Relaxed structures: I41md TaAs(101) on Pa-3 PdAs2(110)

5 cells of TaAs(101) on 2 of PdAs2(110), with [1-5-1] along [1-11]; the film is strained by −1.1% and −1.2% in the plane and +1.0% along its normal. The learned potential PET-MAD placed the film on the substrate, for up to three pairs of terminations. DFT then relaxed up to 6 Å on each side of the interface, with the rest of the substrate held and the rest of the film rigid, and the same atoms of each slab alone.

The interface (88 As, 24 Pd and 40 Ta atoms), relaxed in r2SCAN+rVV10:
152
Lattice="6.01 8.4995 0 -6.01 8.4995 0 0 0 40.32" pbc="T T F"
As -0.752 7.328 7.217
As -0.751 15.827 7.217
As 0.725 3.03 7.961
As 0.725 11.529 7.961
Pd -2.894 6.635 8.232
Pd 3.116 6.635 8.232
As -0.819 9.622 8.231
As 5.191 9.622 8.231
Pd -3.085 10.618 8.253
Pd 2.926 10.618 8.253
As -2.293 4.354 9.029
As 0.74 6.436 8.963
As -2.293 12.854 9.029
As 0.74 14.935 8.963
Pd -0.003 4.247 10.103
Pd -0.003 12.746 10.103
Pd -6.006 8.503 10.343
Pd 0.004 8.503 10.343
As -3.756 9.473 10.25
As 2.255 9.473 10.25
As -2.289 7.569 10.355
As 3.722 7.569 10.355
As 2.345 4.263 11.077
As 2.345 12.762 11.077
As -0.692 2.176 11.36
As -0.692 10.676 11.36
As -0.698 5.335 12.311
Pd -3.002 10.65 12.337
Pd 3.009 10.65 12.337
As -0.698 13.835 12.311
Pd -3.01 6.343 12.369
Pd 3 6.343 12.369
As 0.696 7.303 12.383
As 0.696 15.803 12.383
As 0.699 2.125 13.348
As 0.699 10.624 13.348
As -2.306 8.499 13.495
As 3.704 8.499 13.495
As -2.267 3.281 14.436
As 2.285 13.693 14.441
Pd 0.024 4.271 14.484
As 2.338 5.199 14.474
Pd -5.993 8.506 14.492
Pd -0.014 8.51 14.456
As -2.321 11.704 14.52
Pd -0.013 12.696 14.452
As -0.725 6.414 15.534
As -3.721 8.506 15.533
As 2.303 8.553 15.469
As -0.64 14.822 15.527
Pd -3.016 6.311 16.533
Pd 3.125 6.396 16.495
Pd 3.079 10.656 16.544
As 0.71 11.457 16.549
As -0.653 1.255 16.615
As 0.708 3.265 16.713
As -0.773 9.562 16.678
Pd -3.049 10.649 16.734
As 0.791 6.696 17.36
As 0.783 14.576 17.509
As -2.208 4.301 17.727
As -2.244 12.71 17.853
Pd -5.494 8.42 18.348
As 4.208 7.384 18.517
Pd 0.062 4.801 18.684
Pd 0.105 12.511 18.72
Pd 0.171 8.61 18.762
As 2.546 8.939 19.478
As -3.586 10.301 19.637
As 2.394 5.242 19.675
As -3.549 7.079 19.682
As 2.478 12.129 19.672
As -0.313 10.411 20.444
As -0.337 6.934 20.56
As -0.363 3.499 20.659
As 5.671 8.735 20.668
As -0.338 13.841 20.71
Ta 3.759 6.989 21.112
Ta -2.175 8.71 21.135
Ta -2.197 12.064 21.125
Ta -2.218 5.307 21.171
Ta 3.78 10.402 21.195
Ta 1.118 8.676 21.806
Ta 1.078 5.243 21.937
Ta -4.885 7.016 21.945
Ta 1.089 12.083 21.921
Ta 1.148 1.899 21.955
As 3.412 5.27 23.07
As -2.584 7.013 23.089
As 3.395 8.674 23.082
As -2.562 10.385 23.076
As 3.394 12.113 23.097
As 0.664 6.997 23.837
As 0.668 10.371 23.837
As 0.654 3.586 23.902
As -5.357 8.696 23.903
As 0.662 13.789 23.883
Ta -1.22 1.892 24.474
Ta -1.202 5.301 24.477
Ta 4.797 6.982 24.471
Ta -1.186 8.692 24.478
Ta -1.188 12.082 24.474
Ta 2.04 5.294 25.278
Ta -3.968 6.99 25.283
Ta 2.041 8.686 25.282
Ta -3.963 10.391 25.286
Ta 2.035 12.082 25.288
As -1.623 3.589 26.41
As -1.623 6.989 26.41
As 4.388 8.689 26.41
As -1.623 10.389 26.41
As -1.623 13.788 26.41
As 1.62 3.589 27.225
As 1.62 6.989 27.225
As -4.39 8.689 27.225
As 1.62 10.389 27.225
As 1.62 13.789 27.225
Ta -0.237 1.892 27.785
Ta -0.237 5.292 27.785
Ta -0.237 8.692 27.785
Ta -0.237 12.091 27.785
Ta -0.237 15.491 27.785
Ta 3.007 5.289 28.622
Ta -3.003 6.989 28.622
Ta 3.007 8.689 28.622
Ta -3.003 10.389 28.622
Ta 3.007 12.089 28.622
As -0.639 3.592 29.68
As -0.639 6.991 29.68
As 5.371 8.691 29.68
As -0.639 10.391 29.68
As -0.639 13.791 29.68
As -3.415 5.288 30.621
As 2.595 6.988 30.621
As -3.415 8.688 30.621
As 2.595 10.387 30.621
As -3.415 12.087 30.621
Ta 0.665 1.891 31.173
Ta 0.665 5.291 31.173
Ta 0.665 8.691 31.173
Ta 0.665 12.091 31.173
Ta 0.665 15.49 31.173
Ta -1.841 3.588 31.839
Ta -1.841 6.988 31.839
Ta 4.169 8.688 31.839
Ta -1.841 10.388 31.839
Ta -1.841 13.788 31.839
As 0.259 3.597 33.157
As 0.259 6.997 33.157
As -5.751 8.697 33.157
As 0.259 10.397 33.157
As 0.259 13.797 33.157

The strained slab of I41md TaAs(101) alone (40 As and 40 Ta atoms), relaxed in r2SCAN+rVV10:
80
Lattice="6.01 8.4995 0 -6.01 8.4995 0 0 0 25.92" pbc="T T F"
As -0.314 3.621 6.635
As -0.314 7.021 6.635
As 5.696 8.721 6.635
As -0.314 10.421 6.635
As -0.314 13.821 6.635
Ta -2.105 5.321 7.404
Ta 3.905 7.021 7.404
Ta -2.105 8.721 7.404
Ta 3.905 10.421 7.404
Ta -2.105 12.121 7.404
Ta 1.082 1.922 8.043
Ta 1.082 5.321 8.043
Ta -4.928 7.021 8.043
Ta 1.082 8.721 8.043
Ta 1.082 12.121 8.043
As 3.395 5.321 9.218
As -2.615 7.021 9.218
As 3.395 8.721 9.218
As -2.615 10.421 9.218
As 3.395 12.121 9.218
As 0.651 3.622 9.988
As 0.651 7.021 9.988
As -5.359 8.721 9.988
As 0.651 10.421 9.988
As 0.651 13.821 9.988
Ta -1.214 1.922 10.589
Ta -1.214 5.322 10.589
Ta 4.796 7.021 10.589
Ta -1.214 8.721 10.589
Ta -1.214 12.121 10.589
Ta 2.029 5.322 11.407
Ta -3.981 7.021 11.407
Ta 2.029 8.721 11.407
Ta -3.981 10.421 11.407
Ta 2.029 12.121 11.407
As -1.634 3.621 12.533
As -1.634 7.021 12.533
As 4.376 8.721 12.533
As -1.634 10.421 12.533
As -1.634 13.82 12.533
As 1.609 3.621 13.349
As 1.609 7.021 13.349
As -4.402 8.721 13.349
As 1.609 10.421 13.349
As 1.609 13.821 13.349
Ta -0.249 1.924 13.908
Ta -0.249 5.324 13.908
Ta -0.249 8.724 13.908
Ta -0.249 12.123 13.908
Ta -0.249 15.523 13.908
Ta 2.995 5.321 14.746
Ta -3.015 7.021 14.746
Ta 2.995 8.721 14.746
Ta -3.015 10.421 14.746
Ta 2.995 12.121 14.746
As -0.651 3.624 15.803
As -0.651 7.024 15.803
As 5.359 8.723 15.803
As -0.651 10.423 15.803
As -0.651 13.823 15.803
As -3.426 5.32 16.744
As 2.584 7.02 16.744
As -3.426 8.72 16.744
As 2.584 10.42 16.744
As -3.426 12.12 16.744
Ta 0.653 1.923 17.297
Ta 0.653 5.323 17.297
Ta 0.653 8.723 17.297
Ta 0.653 12.123 17.297
Ta 0.653 15.523 17.297
Ta -1.852 3.62 17.962
Ta -1.852 7.02 17.962
Ta 4.158 8.72 17.962
Ta -1.852 10.42 17.962
Ta -1.852 13.82 17.962
As 0.248 3.63 19.281
As 0.248 7.029 19.281
As -5.763 8.729 19.281
As 0.248 10.429 19.281
As 0.248 13.829 19.281

The interface (88 As, 24 Pd and 40 Ta atoms), relaxed in r2SCAN+rVV10:
152
Lattice="6.01 8.4995 0 -6.01 8.4995 0 0 0 40.32" pbc="T T F"
As -0.752 7.328 7.355
As -0.751 15.827 7.355
As 0.725 3.03 8.1
As 0.725 11.529 8.1
Pd -2.894 6.635 8.37
Pd 3.116 6.635 8.37
As -0.819 9.622 8.369
As 5.191 9.622 8.369
Pd -3.085 10.618 8.391
Pd 2.926 10.618 8.391
As 0.74 6.436 9.101
As 0.74 14.935 9.101
As -2.293 4.354 9.167
As -2.293 12.854 9.167
Pd -0.003 4.247 10.241
Pd -0.003 12.746 10.241
As -3.756 9.473 10.388
As 2.255 9.473 10.388
As -2.289 7.569 10.493
As 3.722 7.569 10.493
Pd -6.006 8.503 10.481
Pd 0.004 8.503 10.481
As 2.345 4.263 11.215
As 2.345 12.762 11.215
As -0.692 2.176 11.498
As -0.692 10.676 11.498
As -0.698 5.335 12.449
As -0.698 13.835 12.449
Pd -3.01 6.343 12.507
Pd 3 6.343 12.507
As 0.696 7.303 12.521
Pd -3.002 10.65 12.475
Pd 3.009 10.65 12.475
As 0.696 15.803 12.521
As 0.699 2.125 13.486
As 0.699 10.624 13.486
As -2.306 8.499 13.633
As 3.704 8.499 13.633
Pd -0.016 4.263 14.612
As 2.299 5.217 14.59
As -2.31 11.761 14.574
As 3.686 11.773 14.613
Pd -0.005 12.73 14.594
As 2.29 13.73 14.648
Pd -0.006 16.988 14.608
Pd 0.004 8.479 14.652
As -3.725 8.47 15.588
As 2.307 8.481 15.627
As -0.7 6.38 15.792
As -0.674 14.857 15.763
Pd -3.039 10.611 16.644
As -0.73 1.163 16.704
As 0.641 3.16 16.742
Pd 2.994 6.345 16.729
Pd 3.016 10.595 16.733
As 0.707 11.533 16.686
Pd -3.019 6.395 16.794
As -0.732 9.582 16.849
As 0.724 6.399 17.748
As -2.253 12.694 17.802
As 0.717 14.869 17.784
As -2.24 4.258 17.9
Pd 5.835 8.499 18.734
As -3.959 9.605 18.691
Pd 0.009 12.701 18.712
Pd 0.023 4.359 19.019
As 3.683 7.276 18.954
Pd -0.034 8.41 19.034
As -2.424 7.702 19.084
As 2.347 9.306 19.107
As 2.249 3.435 19.553
As 2.174 12.179 19.62
As -0.585 6.289 20.815
As -0.555 2.792 20.907
As -0.545 9.888 20.913
As -0.523 13.244 21.023
As 5.57 7.986 21.072
As 2.76 6.362 21.605
As -3.233 8.018 21.625
As 2.743 9.691 21.672
As -3.238 4.657 21.757
As -3.223 11.456 21.855
Ta 0.874 4.653 22.286
Ta 0.843 8.023 22.277
Ta -5.083 9.733 22.388
Ta 0.894 11.438 22.36
Ta 0.927 14.835 22.436
Ta -1.859 2.922 23.081
Ta -1.842 6.365 23.09
Ta 4.118 8.023 23.127
Ta -1.847 9.673 23.08
Ta -1.87 13.201 23.139
As 0.474 6.339 24.231
As 0.463 9.719 24.25
As 0.453 2.958 24.261
As -5.561 8.047 24.292
As 0.454 13.125 24.296
As -2.29 4.637 25.045
As -2.287 11.437 25.049
As 3.703 6.346 25.094
As -2.298 8.033 25.072
As 3.71 9.739 25.065
Ta 1.853 4.637 25.648
Ta 1.851 8.036 25.65
Ta -4.153 9.745 25.644
Ta 1.854 11.431 25.644
Ta -4.147 6.33 25.655
Ta -0.911 2.941 26.47
Ta -0.912 6.341 26.47
Ta 5.098 8.041 26.47
Ta -0.911 9.741 26.47
Ta -0.911 13.141 26.47
As 1.433 2.932 27.588
As 1.433 6.332 27.588
As -4.577 8.032 27.588
As 1.433 9.732 27.588
As 1.433 13.132 27.588
As -1.25 4.636 28.418
As -1.25 8.035 28.418
As 4.76 9.735 28.418
As -1.25 11.435 28.418
As -1.25 14.835 28.418
Ta 2.866 4.636 28.903
Ta -3.144 6.336 28.903
Ta 2.866 8.036 28.903
Ta -3.144 9.736 28.903
Ta 2.866 11.436 28.903
Ta 0.093 2.935 29.86
Ta 0.093 6.335 29.86
Ta 0.093 9.735 29.86
Ta 0.093 13.134 29.86
Ta 0.093 16.534 29.86
As 2.512 6.337 30.747
As -3.498 8.037 30.747
As 2.512 9.737 30.747
As -3.498 11.437 30.747
As 2.512 13.136 30.747
As -0.29 1.236 31.948
As -0.29 4.635 31.948
As -0.29 8.035 31.948
As -0.29 11.435 31.948
As -0.29 14.835 31.948
Ta -2.337 6.337 32.277
Ta 3.673 8.037 32.277
Ta -2.337 9.737 32.277
Ta 3.673 11.437 32.277
Ta -2.337 13.137 32.277
Ta 1.507 2.937 32.954
Ta 1.507 6.337 32.954
Ta -4.503 8.037 32.954
Ta 1.507 9.737 32.954
Ta 1.507 13.136 32.954

The strained slab of I41md TaAs(101) alone (40 As and 40 Ta atoms), relaxed in r2SCAN+rVV10:
80
Lattice="6.01 8.4995 0 -6.01 8.4995 0 0 0 25.6" pbc="T T F"
As -0.594 2.943 6.8
As -0.594 6.343 6.8
As 5.416 8.043 6.8
As -0.593 9.743 6.8
As -0.594 13.143 6.8
As -3.281 4.644 7.535
As 2.729 6.344 7.535
As -3.281 8.044 7.535
As 2.729 9.744 7.535
As -3.281 11.444 7.535
Ta 0.846 1.244 8.208
Ta 0.846 4.644 8.208
Ta 0.846 8.043 8.208
Ta 0.846 11.443 8.208
Ta 0.846 14.843 8.208
Ta -1.905 2.945 8.96
Ta -1.905 6.344 8.96
Ta 4.105 8.044 8.96
Ta -1.905 9.744 8.96
Ta -1.905 13.144 8.96
As 0.42 2.944 10.135
As 0.42 6.344 10.135
As -5.59 8.044 10.135
As 0.42 9.743 10.135
As 0.42 13.143 10.135
As -2.334 4.645 10.943
As 3.676 6.345 10.943
As -2.334 8.044 10.943
As 3.676 9.744 10.943
As -2.334 11.444 10.943
Ta 1.818 4.643 11.54
Ta -4.192 6.343 11.54
Ta 1.818 8.043 11.54
Ta -4.192 9.742 11.54
Ta 1.818 11.442 11.54
Ta -0.953 2.947 12.355
Ta -0.953 6.347 12.355
Ta 5.057 8.047 12.355
Ta -0.953 9.747 12.355
Ta -0.953 13.147 12.355
As 1.391 2.938 13.473
As 1.391 6.338 13.473
As -4.619 8.038 13.473
As 1.391 9.738 13.473
As 1.391 13.138 13.473
As -1.292 4.642 14.303
As -1.292 8.041 14.303
As 4.718 9.741 14.303
As -1.292 11.441 14.303
As -1.292 14.841 14.303
Ta 2.825 4.642 14.788
Ta -3.185 6.342 14.788
Ta 2.825 8.042 14.788
Ta -3.185 9.742 14.788
Ta 2.825 11.442 14.788
Ta 0.052 2.941 15.746
Ta 0.052 6.341 15.746
Ta 0.052 9.741 15.746
Ta 0.052 13.141 15.746
Ta 0.052 16.54 15.746
As 2.471 6.343 16.633
As -3.539 8.043 16.633
As 2.471 9.743 16.633
As -3.539 11.443 16.633
As 2.471 13.143 16.633
As -0.331 1.242 17.833
As -0.331 4.641 17.833
As -0.331 8.041 17.833
As -0.331 11.441 17.833
As -0.331 14.841 17.833
Ta -2.378 6.343 18.163
Ta 3.631 8.043 18.163
Ta -2.378 9.743 18.163
Ta 3.632 11.443 18.163
Ta -2.378 13.143 18.163
Ta 1.466 2.943 18.839
Ta 1.466 6.343 18.839
Ta -4.544 8.043 18.839
Ta 1.466 9.743 18.839
Ta 1.466 13.143 18.839
